Relaxed crystal structures

Cs3SbF6 (R3), relaxed in r2SCAN:
{"group": "R3", "cell": {"a": 7.113, "c": 16.13}, "sites": [["Cs", "3a", 0, 0, 0], ["Cs", "3a", 0, 0, 0.2493], ["Cs", "3a", 0, 0, 0.4983], ["Sb", "3a", 0, 0, 0.75], ["F", "9b", -0.0102, 0.3955, 0.4596], ["F", "9b", 0.1447, 0.7164, 0.3338]]}

Cs2SiF6 (P63mc), relaxed in r2SCAN:
{"group": "P6_3mc", "cell": {"a": 6.172, "c": 10.023}, "sites": [["Cs", "2a", 0, 0, 0.39], ["Cs", "2b", "1/3", "2/3", 0.6115], ["Si", "2b", "1/3", "2/3", 0.2299], ["F", "6c", 0.4629, -0.4629, 0.3291], ["F", "6c", 0.2022, -0.2022, 0.134]]}

CsSiF5 (Pnma), relaxed in r2SCAN:
{"group": "Pnma", "cell": {"a": 10.896, "b": 5.252, "c": 7.923}, "sites": [["Cs", "4c", 0.3179, 0.75, 0.1274], ["Si", "4c", 0.043, 0.25, 0.1526], ["F", "4a", 0, 0, 0], ["F", "8d", 0.0799, 0.0208, 0.2849], ["F", "4c", 0.1764, 0.25, 0.0544], ["F", "4c", 0.8962, 0.25, 0.2033]]}

Cs2SiF6 (P-3m1), relaxed in r2SCAN:
{"group": "P-3m1", "cell": {"a": 6.199, "c": 15.267}, "sites": [["Cs", "2d", "1/3", "2/3", 0.0944], ["Cs", "2c", 0, 0, 0.2477], ["Cs", "2d", "1/3", "2/3", 0.4197], ["Si", "1a", 0, 0, 0], ["Si", "2d", "2/3", "1/3", 0.3273], ["F", "6i", -0.1294, 0.1294, 0.0641], ["F", "6i", 0.5362, -0.5362, 0.2646], ["F", "6i", 0.7956, -0.7956, 0.3929]]}

CsHfF5 (Pnma), relaxed in r2SCAN:
{"group": "Pnma", "cell": {"a": 11.021, "b": 6.012, "c": 8.199}, "sites": [["Cs", "4c", 0.3101, 0.75, 0.147], ["Hf", "4c", 0.0454, 0.25, 0.168], ["F", "4a", 0, 0, 0], ["F", "8d", 0.0854, 0.0144, 0.322], ["F", "4c", 0.1964, 0.25, 0.0409], ["F", "4c", 0.8685, 0.25, 0.2026]]}
